Relaxed structures from a DFT study of an O vacancy near the interface of SiO2 on the polar faces of 4H-SiC (model 3)

They can include metastable forms and reference structures, such as a clean host or a free molecule. Learned potentials proposed many of the starting structures, and made any amorphous part.

A periodic cell (C91H8O61Si119, charge -2), relaxed in r2SCAN:
279
Lattice="11.0972 0 0 -0.4268 11.089 0 -0.2774 0.1456 26.3739" pbc="T T T"
C 4.11 4.492 0.602
C 3.276 7.488 0.609
C 0.009 0.034 0.73
C 7.999 0.759 0.659
C 5.001 1.514 0.686
C 1.935 2.169 0.733
C 10.106 2.995 0.714
C 7.121 3.743 0.663
C 1.141 5.207 0.73
C 5.464 9.618 0.678
C 9.281 5.952 0.789
C 6.301 6.693 0.763
C 0.312 8.161 0.776
C 8.471 8.966 0.816
C 2.392 10.398 0.837
Si 3.695 2.741 1.218
Si 9.737 1.243 1.252
Si 6.711 1.999 1.303
Si 0.705 3.484 1.321
Si 8.83 4.226 1.316
Si 5.839 4.969 1.303
Si 2.848 5.746 1.258
Si 8.008 7.187 1.349
Si 5 7.929 1.312
Si 4.175 10.868 1.282
Si -0.116 6.444 1.358
Si 2.012 8.638 1.374
Si 10.201 9.429 1.39
Si 7.12 10.163 1.365
Si 1.597 0.531 1.606
C 9.705 1.26 3.184
C 6.704 2.006 3.192
C 3.701 2.745 3.151
C 0.728 3.486 3.216
C 8.838 4.22 3.208
C 5.842 4.964 3.19
C 2.868 5.716 3.173
C -0.114 6.448 3.242
C 7.999 7.199 3.231
C 4.996 7.924 3.213
C 7.14 10.145 3.239
C 4.142 10.873 3.198
C 2.021 8.655 3.259
C 10.156 9.411 3.269
C 1.589 0.532 3.395
Si 6.278 0.282 3.835
Si 8.416 2.492 3.827
Si 5.415 3.24 3.813
Si 2.443 3.988 3.821
Si 7.559 5.458 3.833
Si 4.566 6.198 3.832
Si 3.321 1.029 3.879
Si 0.288 1.779 3.891
Si 10.548 4.724 3.85
Si 1.596 6.931 3.859
Si 9.707 7.682 3.874
Si 6.707 8.416 3.853
Si 3.722 9.156 3.862
Si 0.751 9.873 3.933
Si 8.854 10.635 3.862
C 6.282 0.28 5.737
C 8.42 2.496 5.729
C 5.424 3.24 5.715
C 2.445 3.985 5.727
C 10.556 4.725 5.748
C 7.561 5.461 5.731
C 4.571 6.199 5.731
C 6.707 8.412 5.747
C 3.311 1.033 5.766
C 0.302 1.773 5.776
C 1.596 6.936 5.758
C 9.705 7.68 5.765
C 3.724 9.157 5.759
C 0.742 9.887 5.808
C 8.852 10.634 5.758
Si 6.707 2.008 6.349
Si 1.596 0.539 6.399
Si 9.697 1.27 6.381
Si 3.724 2.76 6.369
Si 0.742 3.499 6.381
Si 8.847 4.229 6.356
Si 5.85 4.967 6.351
Si 2.872 5.705 6.375
Si -0.11 6.451 6.387
Si 7.994 7.186 6.371
Si 4.999 7.92 6.374
Si 2.025 8.657 6.407
Si 10.127 9.401 6.406
Si 7.14 10.136 6.369
Si 4.153 10.881 6.382
C 6.708 2.012 8.233
C 8.859 4.237 8.239
C 5.852 4.975 8.239
C 1.594 0.543 8.292
C 9.704 1.272 8.259
C 3.722 2.763 8.255
C 0.747 3.505 8.272
C 2.871 5.713 8.268
C -0.104 6.465 8.28
C 8.002 7.192 8.257
C 4.998 7.923 8.265
C 2.023 8.664 8.298
C 10.134 9.41 8.297
C 7.144 10.133 8.257
C 4.151 10.884 8.266
Si 7.145 3.745 8.845
Si 7.995 0.776 8.867
Si 4.994 1.528 8.879
Si 2.025 2.273 8.918
Si 10.133 2.996 8.882
Si 4.143 4.481 8.897
Si 1.168 5.231 8.917
Si 9.287 5.968 8.889
Si 6.296 6.701 8.878
Si 3.294 7.429 8.927
Si 0.318 8.187 8.946
Si 8.432 8.911 8.919
Si 5.433 9.65 8.889
Si 2.446 10.393 8.916
Si 10.552 11.136 8.93
C 7.992 0.77 10.74
C 7.153 3.753 10.709
C 4.987 1.532 10.764
C 2.031 2.283 10.822
C 10.135 2.994 10.763
C 4.139 4.488 10.792
C 1.167 5.237 10.816
C 9.306 5.978 10.776
C 6.305 6.708 10.757
C 3.289 7.431 10.837
C 8.447 8.908 10.825
C 5.434 9.647 10.772
C 2.446 10.402 10.814
C 10.549 11.148 10.835
C 0.326 8.206 10.868
Si 6.714 2.024 11.306
Si 8.866 4.244 11.344
Si 5.87 4.979 11.339
Si 1.594 0.556 11.441
Si 9.662 1.288 11.432
Si 0.727 3.51 11.419
Si 8.013 7.165 11.443
Si 5.016 7.916 11.398
Si 7.147 10.14 11.391
Si 4.165 10.89 11.398
Si 3.746 2.776 11.474
Si 2.864 5.698 11.483
Si -0.098 6.474 11.471
Si 2.04 8.692 11.498
Si 10.139 9.436 11.514
C 6.71 2.007 13.112
C 8.896 4.257 13.165
C 5.855 4.985 13.152
C 1.601 0.585 13.327
C 9.615 1.294 13.344
C 0.703 3.519 13.301
C 8.022 7.131 13.346
C 5.022 7.892 13.271
C 7.135 10.119 13.265
C 4.181 10.886 13.283
C 3.773 2.782 13.436
C 2.854 5.679 13.444
C -0.07 6.493 13.391
C 2.076 8.72 13.442
C 10.152 9.461 13.486
Si 6.318 0.343 13.773
Si 0.231 1.794 13.836
Si 6.741 8.361 13.835
Si 3.353 1.033 13.91
Si 8.273 2.655 13.917
Si 5.642 3.3 13.949
Si 10.509 4.763 13.892
Si 4.628 6.146 13.856
Si 2.383 3.912 14.039
Si 7.532 5.273 13.96
Si 1.64 6.993 14.044
Si 9.699 7.685 14.012
Si 3.851 9.166 13.971
Si 8.777 10.667 13.992
Si 0.801 9.994 14.071
C 7.154 3.711 15.149
O 6.427 0.528 15.4
O 3.415 0.867 15.541
O 0.093 1.859 15.457
O 10.269 4.852 15.538
O 4.819 5.993 15.477
H 9.679 7.643 15.497
O 6.707 8.28 15.468
O 4.219 9.15 15.613
O 8.462 10.683 15.637
O 2.05 3.637 15.686
O 1.762 7.18 15.696
O 1.021 10.242 15.727
H 7.166 3.713 16.232
Si 7.114 11.109 16.448
Si 1.01 2.647 16.52
Si 5.556 8.764 16.494
Si 2.404 0.179 16.59
Si 10.544 4.895 17.12
Si 4.726 6.071 17.066
O 1.696 1.445 17.349
Si 1.886 6.759 17.25
O 6.312 9.96 17.299
O 7.926 1.209 17.463
O 0.005 3.427 17.528
O 3.204 5.885 17.53
O 5.231 7.552 17.521
O 0.63 5.861 17.576
O 5.546 4.876 17.759
O 2.759 10.562 17.81
O 9.358 5.528 18.041
O 1.867 7.875 18.43
Si 7.641 1.703 18.948
O 7.102 3.228 18.995
Si 5.773 4.134 19.168
Si 2.628 10.575 19.42
Si 9.684 6.293 19.46
O 10.577 7.668 19.485
O 4.527 3.195 19.604
O 6.539 0.755 19.684
Si 0.982 8.251 19.746
O 9.029 1.624 19.784
O 1.21 9.868 19.84
O 3.888 9.669 19.924
O 8.24 6.703 20.041
O 3.094 0.988 20.055
O 6.005 5.269 20.291
O 10.468 5.181 20.359
O 5.964 7.925 20.493
Si 3.875 2.236 20.746
Si 6.814 6.579 20.779
Si 4.87 8.997 21.023
O 1.473 7.704 21.205
Si 6.304 0.679 21.297
Si 9.089 1.698 21.394
O 5.028 1.586 21.683
O 2.957 3.146 21.711
O 5.668 10.225 21.727
O 9.534 3.169 21.844
Si 10.403 4.523 21.831
O 10.079 0.587 22.007
O 7.607 1.352 21.972
O 3.947 8.202 22.071
O 2.863 5.789 22.155
O 7.098 6.346 22.358
Si 2.584 7.38 22.351
O 0.749 4.234 22.457
Si 2.35 4.329 22.634
O 9.642 5.585 22.76
O 8.673 9.571 23.254
Si 8.235 5.949 23.432
Si 9.431 10.994 23.457
O 2.204 7.812 23.891
O -0.191 10.976 24.123
O 2.73 4.201 24.21
O 8.568 7.228 24.338
O 8.936 0.781 24.436
O 7.806 4.779 24.431
O 6.331 8.548 24.444
Si 7.937 8.694 24.415
O 5.286 4.152 24.594
O 7.02 2.34 24.672
O 5.883 10.985 24.674
O 4.11 6.413 24.753
Si 3.933 4.845 25.123
Si 3.383 7.854 25.108
Si 7.495 0.898 25.189
Si 6.747 3.82 25.187
Si 5.18 9.536 25.171
Si 0.799 0.36 25.559
O 1.337 1.939 25.682
O 8.426 9.405 25.772
O 1.739 10.526 25.769
H 4.732 1.634 25.961
H 9.856 3.172 25.99
H 0.813 5.35 26.005
H 6.046 6.841 26.043
H 9.034 6.118 26.075
H 0.045 8.318 26.053

A periodic cell (C91H8O61Si119, charge -1, net moment 1 μB), relaxed in r2SCAN:
279
Lattice="11.0972 0 0 -0.4268 11.089 0 -0.2774 0.1456 26.3739" pbc="T T T"
C 4.115 4.492 0.595
C 3.278 7.494 0.604
C 0.011 0.03 0.728
C 7.988 0.751 0.654
C 5.003 1.508 0.691
C 1.936 2.169 0.731
C 10.107 2.992 0.71
C 7.123 3.742 0.66
C 1.141 5.21 0.73
C 5.463 9.61 0.683
C 9.28 5.948 0.789
C 6.297 6.694 0.773
C 0.317 8.156 0.779
C 8.475 8.957 0.813
C 2.389 10.399 0.826
Si 9.737 1.24 1.248
Si 3.695 2.742 1.22
Si 6.714 2.005 1.3
Si 0.706 3.484 1.318
Si 8.831 4.223 1.315
Si 5.84 4.963 1.302
Si 2.853 5.737 1.252
Si 4.996 7.922 1.341
Si 4.162 10.867 1.284
Si -0.12 6.44 1.361
Si 8.012 7.183 1.352
Si 2.012 8.648 1.371
Si 10.202 9.425 1.392
Si 7.135 10.155 1.363
Si 1.597 0.533 1.602
C 9.707 1.259 3.178
C 6.708 2.006 3.188
C 3.703 2.75 3.15
C 0.729 3.485 3.212
C 8.838 4.221 3.207
C 5.845 4.963 3.189
C 2.869 5.719 3.167
C -0.112 6.445 3.242
C 8.001 7.2 3.232
C 4.996 7.923 3.22
C 7.141 10.145 3.235
C 4.147 10.874 3.194
C 2.022 8.655 3.254
C 10.156 9.41 3.268
C 1.594 0.53 3.391
Si 6.282 0.284 3.845
Si 8.421 2.494 3.83
Si 5.419 3.241 3.815
Si 2.44 3.99 3.82
Si 7.561 5.458 3.84
Si 4.568 6.196 3.837
Si 3.323 1.037 3.878
Si 0.29 1.78 3.893
Si 10.549 4.722 3.855
Si 1.595 6.931 3.868
Si 9.711 7.681 3.878
Si 6.71 8.416 3.859
Si 3.724 9.155 3.867
Si 0.748 9.874 3.937
Si 8.859 10.638 3.863
C 6.285 0.285 5.734
C 8.422 2.5 5.726
C 5.427 3.244 5.713
C 2.446 3.99 5.724
C 10.558 4.728 5.747
C 7.564 5.463 5.731
C 4.573 6.202 5.729
C 6.71 8.415 5.745
C 3.313 1.036 5.762
C 0.305 1.777 5.772
C 1.598 6.939 5.759
C 9.707 7.683 5.764
C 3.725 9.162 5.755
C 0.748 9.891 5.806
C 8.855 10.637 5.753
Si 1.597 0.544 6.402
Si 9.7 1.275 6.383
Si 6.71 2.013 6.353
Si 3.727 2.765 6.371
Si 0.742 3.503 6.386
Si 8.85 4.231 6.361
Si 5.853 4.971 6.356
Si 2.874 5.709 6.381
Si -0.109 6.453 6.393
Si 7.996 7.187 6.376
Si 5.002 7.924 6.378
Si 2.027 8.659 6.412
Si 10.132 9.405 6.409
Si 7.142 10.14 6.37
Si 4.157 10.885 6.384
C 6.71 2.016 8.23
C 3.722 2.768 8.25
C 8.86 4.24 8.237
C 5.853 4.977 8.236
C 7.144 10.137 8.247
C 1.596 0.547 8.29
C 9.707 1.276 8.254
C 0.748 3.506 8.272
C 2.873 5.715 8.268
C -0.102 6.466 8.278
C 8.004 7.194 8.253
C 4.999 7.924 8.26
C 2.024 8.667 8.296
C 10.138 9.414 8.29
C 4.151 10.885 8.26
Si 10.979 0.052 8.931
Si 7.998 0.778 8.863
Si 4.992 1.531 8.876
Si 2.029 2.277 8.924
Si 10.132 3.001 8.89
Si 7.147 3.751 8.853
Si 4.148 4.484 8.905
Si 1.17 5.231 8.922
Si 9.288 5.969 8.897
Si 6.298 6.702 8.883
Si 3.296 7.431 8.93
Si 0.318 8.189 8.95
Si 8.435 8.916 8.915
Si 5.435 9.651 8.886
Si 2.446 10.395 8.921
C 7.994 0.771 10.726
C 7.154 3.756 10.712
C 10.976 0.064 10.833
C 4.983 1.531 10.752
C 2.034 2.286 10.825
C 10.132 2.998 10.768
C 4.146 4.489 10.797
C 1.167 5.238 10.816
C 9.306 5.977 10.776
C 6.307 6.708 10.754
C 3.289 7.43 10.835
C 8.45 8.918 10.803
C 5.434 9.647 10.765
C 2.444 10.401 10.812
C 0.326 8.206 10.865
Si 6.713 2.021 11.287
Si 1.595 0.558 11.444
Si 9.658 1.291 11.434
Si 0.727 3.513 11.424
Si 8.859 4.25 11.371
Si 5.88 4.982 11.364
Si 8.018 7.176 11.439
Si 5.018 7.915 11.399
Si 7.151 10.14 11.381
Si 4.163 10.887 11.394
Si 3.751 2.777 11.479
Si 2.864 5.697 11.487
Si -0.101 6.474 11.476
Si 2.039 8.691 11.501
Si 10.137 9.438 11.514
C 6.705 1.993 13.081
C 8.888 4.256 13.197
C 5.861 4.98 13.18
C 7.135 10.123 13.249
C 1.598 0.588 13.327
C 9.611 1.294 13.343
C 0.704 3.52 13.3
C 8.03 7.164 13.3
C 5.023 7.888 13.267
C 4.18 10.882 13.274
C 3.778 2.777 13.439
C 2.854 5.679 13.439
C -0.073 6.492 13.39
C 2.074 8.719 13.441
C 10.155 9.466 13.477
Si 6.318 0.336 13.764
Si 0.226 1.798 13.843
Si 6.751 8.36 13.82
Si 3.353 1.029 13.91
Si 8.256 2.639 13.905
Si 5.652 3.278 13.934
Si 10.504 4.764 13.903
Si 4.63 6.141 13.864
Si 2.385 3.912 14.041
Si 1.637 6.991 14.046
Si 9.685 7.688 13.995
Si 3.853 9.161 13.97
Si 8.775 10.665 13.985
Si 7.534 5.284 14.062
Si 0.799 9.994 14.07
C 7.118 3.569 15.158
O 6.42 0.505 15.389
O 3.419 0.858 15.538
O 0.084 1.871 15.461
O 10.293 4.844 15.549
O 4.786 5.984 15.485
H 9.658 7.645 15.48
O 6.709 8.291 15.452
O 4.219 9.146 15.609
O 8.462 10.685 15.626
O 2.054 3.636 15.685
O 1.762 7.172 15.695
O 1.02 10.242 15.724
H 7.146 3.632 16.238
Si 7.112 11.104 16.441
Si 1.011 2.651 16.523
Si 5.562 8.763 16.486
Si 2.405 0.176 16.589
Si 10.549 4.897 17.131
Si 4.722 6.074 17.074
O 1.699 1.445 17.343
Si 1.885 6.764 17.255
O 6.315 9.957 17.297
O 7.924 1.205 17.455
O 0.017 3.432 17.542
O 5.241 7.553 17.516
O 0.627 5.871 17.59
O 3.203 5.899 17.555
O 5.545 4.877 17.76
O 2.759 10.563 17.812
O 9.355 5.527 18.045
O 1.856 7.895 18.421
Si 7.639 1.701 18.937
O 7.102 3.225 18.995
Si 5.774 4.133 19.164
Si 2.624 10.58 19.421
Si 9.681 6.298 19.458
O 10.565 7.679 19.486
O 4.526 3.195 19.601
O 6.541 0.751 19.678
Si 0.97 8.264 19.735
O 9.029 1.624 19.775
O 1.204 9.878 19.846
O 3.883 9.673 19.933
O 3.09 0.991 20.06
O 8.239 6.7 20.056
O 6.005 5.262 20.297
O 10.477 5.19 20.355
O 5.952 7.916 20.518
Si 3.877 2.238 20.742
Si 6.811 6.571 20.785
Si 4.866 9.004 21.029
O 1.467 7.707 21.194
Si 6.304 0.683 21.289
Si 9.087 1.703 21.382
O 5.029 1.586 21.682
O 2.968 3.154 21.715
O 5.671 10.23 21.735
O 9.55 3.167 21.84
Si 10.414 4.524 21.82
O 10.066 0.583 22.003
O 7.606 1.361 21.968
O 3.935 8.233 22.096
O 2.875 5.804 22.16
Si 2.576 7.392 22.333
O 7.096 6.335 22.37
O 0.759 4.246 22.459
Si 2.358 4.34 22.624
O 9.653 5.583 22.756
O 8.685 9.547 23.253
Si 8.245 5.93 23.424
Si 9.416 10.987 23.445
O 2.176 7.816 23.883
O -0.21 10.984 24.125
O 2.741 4.221 24.208
O 8.894 0.749 24.427
O 7.839 4.75 24.429
O 8.568 7.201 24.354
Si 7.963 8.673 24.416
O 6.35 8.544 24.47
O 5.304 4.199 24.589
O 6.977 2.329 24.674
O 5.819 10.99 24.681
O 4.114 6.446 24.771
Si 3.94 4.865 25.113
Si 3.342 7.862 25.085
Si 7.463 0.891 25.179
Si 6.753 3.823 25.178
Si 5.213 9.524 25.181
Si 0.797 0.359 25.55
O 1.344 1.934 25.683
O 8.444 9.393 25.774
O 1.742 10.522 25.757
H 4.733 1.628 25.967
H 9.857 3.172 25.986
H 0.811 5.356 26.005
H 9.032 6.114 26.075
H 6.035 6.848 26.052
H 0.049 8.31 26.055

A periodic cell (C91H8O61Si119, charge +1, net moment 1 μB), relaxed in r2SCAN:
279
Lattice="11.0972 0 0 -0.4268 11.089 0 -0.2774 0.1456 26.3739" pbc="T T T"
C 7.992 0.747 0.649
C 4.121 4.491 0.588
C 3.284 7.496 0.601
C 0.014 0.026 0.724
C 5.008 1.506 0.685
C 1.945 2.156 0.715
C 10.113 2.986 0.705
C 7.129 3.739 0.653
C 1.149 5.204 0.723
C 5.467 9.608 0.68
C 9.285 5.944 0.785
C 6.301 6.692 0.769
C 0.322 8.153 0.772
C 8.479 8.953 0.805
C 2.395 10.404 0.815
Si 9.734 1.236 1.242
Si 3.704 2.746 1.211
Si 2.861 5.737 1.244
Si 6.72 2.005 1.29
Si 0.704 3.484 1.315
Si 8.833 4.221 1.306
Si 5.845 4.961 1.292
Si 8.014 7.18 1.345
Si 5 7.922 1.336
Si 4.171 10.867 1.279
Si -0.118 6.437 1.353
Si 2.013 8.643 1.367
Si 10.201 9.42 1.386
Si 7.137 10.153 1.355
Si 1.589 0.526 1.603
C 3.707 2.746 3.145
C 9.711 1.255 3.176
C 6.712 2.002 3.184
C 0.735 3.479 3.207
C 8.844 4.216 3.202
C 5.85 4.96 3.185
C 2.875 5.718 3.163
C -0.106 6.442 3.237
C 8.006 7.196 3.229
C 5.002 7.921 3.218
C 7.147 10.14 3.232
C 4.152 10.872 3.192
C 2.026 8.656 3.251
C 10.16 9.406 3.265
C 1.598 0.526 3.391
Si 6.286 0.281 3.84
Si 8.423 2.491 3.824
Si 5.424 3.238 3.808
Si 2.446 3.989 3.813
Si 10.551 4.721 3.848
Si 7.565 5.456 3.832
Si 4.573 6.195 3.83
Si 3.329 1.035 3.873
Si 0.291 1.777 3.89
Si 1.6 6.929 3.861
Si 9.713 7.678 3.873
Si 6.713 8.414 3.854
Si 3.73 9.154 3.861
Si 0.749 9.87 3.936
Si 8.86 10.634 3.859
C 6.291 0.279 5.734
C 8.427 2.496 5.724
C 5.432 3.24 5.709
C 2.452 3.987 5.72
C 10.564 4.725 5.742
C 7.57 5.46 5.728
C 4.578 6.199 5.726
C 6.715 8.412 5.744
C 3.317 1.032 5.76
C 0.309 1.774 5.771
C 1.603 6.938 5.755
C 9.712 7.681 5.763
C 3.73 9.159 5.754
C 0.75 9.888 5.809
C 8.859 10.632 5.754
Si 6.715 2.007 6.345
Si 5.859 4.967 6.347
Si 1.601 0.54 6.399
Si 9.704 1.27 6.378
Si 3.732 2.76 6.363
Si 0.75 3.5 6.378
Si 8.857 4.227 6.352
Si 2.88 5.706 6.372
Si -0.101 6.45 6.385
Si 8.002 7.185 6.368
Si 5.006 7.92 6.371
Si 2.032 8.656 6.408
Si 10.135 9.401 6.41
Si 7.148 10.134 6.369
Si 4.162 10.881 6.38
C 6.714 2.009 8.227
C 3.726 2.763 8.245
C 8.866 4.237 8.234
C 5.856 4.974 8.233
C 1.598 0.545 8.293
C 9.71 1.27 8.254
C 0.755 3.503 8.268
C 2.875 5.714 8.262
C -0.097 6.464 8.275
C 8.008 7.192 8.251
C 5.003 7.923 8.258
C 2.028 8.665 8.296
C 10.138 9.409 8.3
C 7.15 10.13 8.256
C 4.155 10.883 8.261
Si 7.152 3.742 8.837
Si 8.003 0.772 8.864
Si 4.998 1.526 8.872
Si 2.035 2.272 8.92
Si 10.142 2.993 8.877
Si 4.147 4.478 8.889
Si 1.175 5.228 8.915
Si 9.295 5.968 8.885
Si 6.303 6.701 8.871
Si 3.301 7.428 8.925
Si 0.324 8.185 8.949
Si 8.438 8.905 8.925
Si 5.439 9.647 8.886
Si 2.452 10.392 8.919
Si 10.557 11.136 8.933
C 7.997 0.765 10.735
C 7.157 3.75 10.699
C 6.312 6.71 10.748
C 10.977 0.06 10.842
C 4.988 1.531 10.755
C 2.038 2.284 10.827
C 10.143 2.987 10.755
C 4.139 4.486 10.781
C 1.17 5.237 10.813
C 9.313 5.979 10.77
C 3.292 7.429 10.833
C 8.45 8.9 10.837
C 5.436 9.646 10.769
C 2.448 10.402 10.813
C 0.331 8.205 10.868
Si 6.714 2.019 11.289
Si 8.873 4.244 11.32
Si 5.867 4.983 11.313
Si 1.599 0.557 11.448
Si 9.659 1.29 11.435
Si 0.732 3.514 11.421
Si 8.016 7.156 11.446
Si 5.016 7.918 11.397
Si 7.147 10.136 11.395
Si 4.165 10.89 11.398
Si 3.753 2.778 11.474
Si 2.865 5.7 11.483
Si -0.092 6.476 11.474
Si 2.043 8.695 11.502
Si 10.143 9.435 11.525
C 6.713 2.001 13.097
C 8.905 4.256 13.141
C 5.854 4.989 13.127
C 1.602 0.593 13.329
C 0.705 3.522 13.298
C 5.026 7.887 13.267
C 7.137 10.113 13.267
C 4.188 10.888 13.279
C 9.609 1.301 13.357
C 3.788 2.787 13.448
C 2.862 5.68 13.439
C -0.063 6.492 13.392
C 8.025 7.112 13.372
C 2.079 8.727 13.434
C 10.154 9.463 13.486
Si 6.321 0.338 13.784
Si 3.357 1.032 13.924
Si 0.234 1.801 13.855
Si 8.278 2.659 13.871
Si 5.643 3.305 13.899
Si 10.511 4.766 13.902
Si 7.531 5.269 13.893
Si 4.629 6.147 13.867
Si 6.736 8.358 13.856
Si 9.713 7.687 14.03
Si 3.853 9.168 13.974
Si 8.775 10.663 14.008
Si 2.384 3.92 14.052
Si 1.652 7.003 14.05
Si 0.807 9.999 14.083
C 7.158 3.733 15.117
O 6.453 0.566 15.397
O 3.425 0.865 15.545
O 0.081 1.878 15.466
O 10.208 4.845 15.53
O 4.856 5.965 15.473
H 9.699 7.656 15.511
O 6.702 8.267 15.48
O 4.227 9.16 15.603
O 8.459 10.677 15.64
O 2.044 3.644 15.682
O 1.79 7.207 15.684
O 1.027 10.252 15.726
H 7.164 3.728 16.202
Si 1.006 2.658 16.535
Si 5.548 8.764 16.508
Si 7.117 11.116 16.465
Si 2.411 0.183 16.606
Si 10.519 4.908 17.118
Si 4.721 6.061 17.072
Si 1.886 6.767 17.244
O 1.7 1.455 17.345
O 6.301 9.969 17.293
O 7.942 1.221 17.458
O 0 3.449 17.524
O 0.604 5.892 17.51
O 3.191 5.865 17.494
O 5.206 7.55 17.517
O 5.55 4.875 17.76
O 2.766 10.563 17.814
O 9.338 5.542 18.035
O 1.875 7.867 18.43
Si 7.655 1.713 18.95
O 7.111 3.234 18.982
Si 5.779 4.13 19.172
Si 2.63 10.577 19.43
Si 9.672 6.302 19.461
O 10.573 7.67 19.469
O 4.532 3.187 19.591
O 6.559 0.754 19.675
Si 0.975 8.254 19.737
O 9.046 1.64 19.778
O 1.209 9.868 19.832
O 3.892 9.671 19.929
O 3.092 0.99 20.058
O 8.233 6.709 20.054
O 10.467 5.179 20.338
O 6.007 5.261 20.299
O 5.943 7.91 20.519
Si 3.884 2.235 20.741
Si 6.809 6.572 20.791
Si 4.869 9.006 21.035
O 1.465 7.702 21.196
Si 6.316 0.682 21.288
Si 9.099 1.709 21.387
O 5.039 1.584 21.675
O 2.981 3.157 21.712
O 5.682 10.229 21.733
Si 10.42 4.527 21.812
O 9.555 3.171 21.854
O 10.078 0.584 22.001
O 7.617 1.359 21.969
O 3.93 8.248 22.106
O 2.89 5.809 22.161
Si 2.578 7.393 22.332
O 0.769 4.254 22.442
O 7.1 6.335 22.374
Si 2.367 4.344 22.614
O 9.665 5.596 22.744
O 8.688 9.542 23.249
Si 8.258 5.928 23.418
Si 9.42 10.98 23.434
O 2.175 7.813 23.887
O -0.205 10.971 24.122
O 2.743 4.223 24.203
O 8.907 0.742 24.43
O 7.86 4.743 24.424
O 8.575 7.194 24.361
Si 7.969 8.665 24.409
O 6.356 8.537 24.474
O 5.314 4.201 24.583
O 6.981 2.325 24.672
O 5.824 10.987 24.678
O 4.125 6.447 24.774
Si 3.946 4.864 25.098
Si 3.349 7.862 25.072
Si 7.47 0.886 25.166
Si 6.764 3.823 25.163
Si 5.219 9.521 25.17
Si 0.79 0.352 25.542
O 1.359 1.927 25.688
O 8.451 9.387 25.771
O 1.754 10.539 25.763
H 4.741 1.626 25.96
H 9.863 3.166 25.98
H 0.819 5.349 25.998
H 6.04 6.847 26.048
H 0.052 8.306 26.048
H 9.035 6.115 26.07
